Relaxed structures: P-3m1 Ta2C(0001) on P63mc GaN(10-10)

2 cells of Ta2C(0001) on 1 of GaN(10-10), with [11-20] along [1-210]; the film is strained by +2.6% and −3.6% in the plane and +0.6% along its normal. The learned potential PET-MAD placed the film on the substrate, for up to three pairs of terminations. DFT then relaxed up to 6 Å on each side of the interface, with the rest of the substrate held and the rest of the film rigid, and the same atoms of each slab alone.

The interface (6 C, 14 Ga, 14 N and 12 Ta atoms), relaxed in r2SCAN+rVV10:
46
Lattice="3.1824 0 0 0 5.1828 0 0 0 46.08" pbc="T T F"
N 0.001 3.224 7.059
Ga 3.181 5.015 7.323
N 1.591 0.658 7.938
Ga 1.593 2.605 7.864
N 1.592 3.223 9.784
Ga 1.59 5.163 9.838
N 3.181 0.646 10.702
Ga 0.001 2.606 10.692
Ga 0 0 12.54
N 0 3.23 12.54
N 1.591 0.639 13.459
Ga 1.591 2.591 13.459
Ga 1.591 0 15.296
N 1.591 3.23 15.296
N 0 0.639 16.215
Ga 0 2.591 16.215
Ga 0 0 18.052
N 0 3.23 18.052
N 1.591 0.639 18.971
Ga 1.591 2.591 18.971
Ga 1.591 0 20.807
N 1.591 3.231 20.805
N 0 0.64 21.713
Ga 0 2.583 21.714
N 0 3.249 23.544
Ga 0 0.006 23.56
N 1.591 0.648 24.428
Ga 1.591 2.621 24.502
Ta 1.592 0.653 26.525
Ta 0 3.289 26.747
C 0 1.511 27.885
C 1.592 4.138 27.931
Ta 1.592 2.361 29.131
Ta 0 4.969 29.141
Ta 1.591 0.589 31.594
Ta 0 3.18 31.594
C 3.182 1.448 32.857
C 1.591 4.04 32.857
Ta 1.593 2.308 34.12
Ta 0.002 4.9 34.12
Ta 1.587 0.516 36.536
Ta 3.179 3.108 36.536
C 3.18 1.372 37.797
C 1.589 3.963 37.797
Ta 1.591 2.237 39.073
Ta 3.182 4.829 39.073

The strained slab of P-3m1 Ta2C(0001) alone (6 C and 12 Ta atoms), relaxed in r2SCAN+rVV10:
18
Lattice="3.1824 0 0 0 5.1828 0 0 0 25.6" pbc="T T F"
Ta 1.592 0.701 6.605
Ta 0 3.292 6.605
C 0 1.548 7.833
C 1.592 4.139 7.833
Ta 1.592 2.394 9.079
Ta 0.001 4.985 9.079
Ta 1.592 0.603 11.537
Ta 0.001 3.195 11.537
C 0 1.463 12.8
C 1.591 4.054 12.8
Ta 1.594 2.323 14.063
Ta 0.003 4.914 14.063
Ta 1.588 0.531 16.479
Ta 3.179 3.122 16.479
C 3.181 1.386 17.741
C 1.589 3.978 17.741
Ta 1.591 2.252 19.017
Ta 0 4.843 19.017
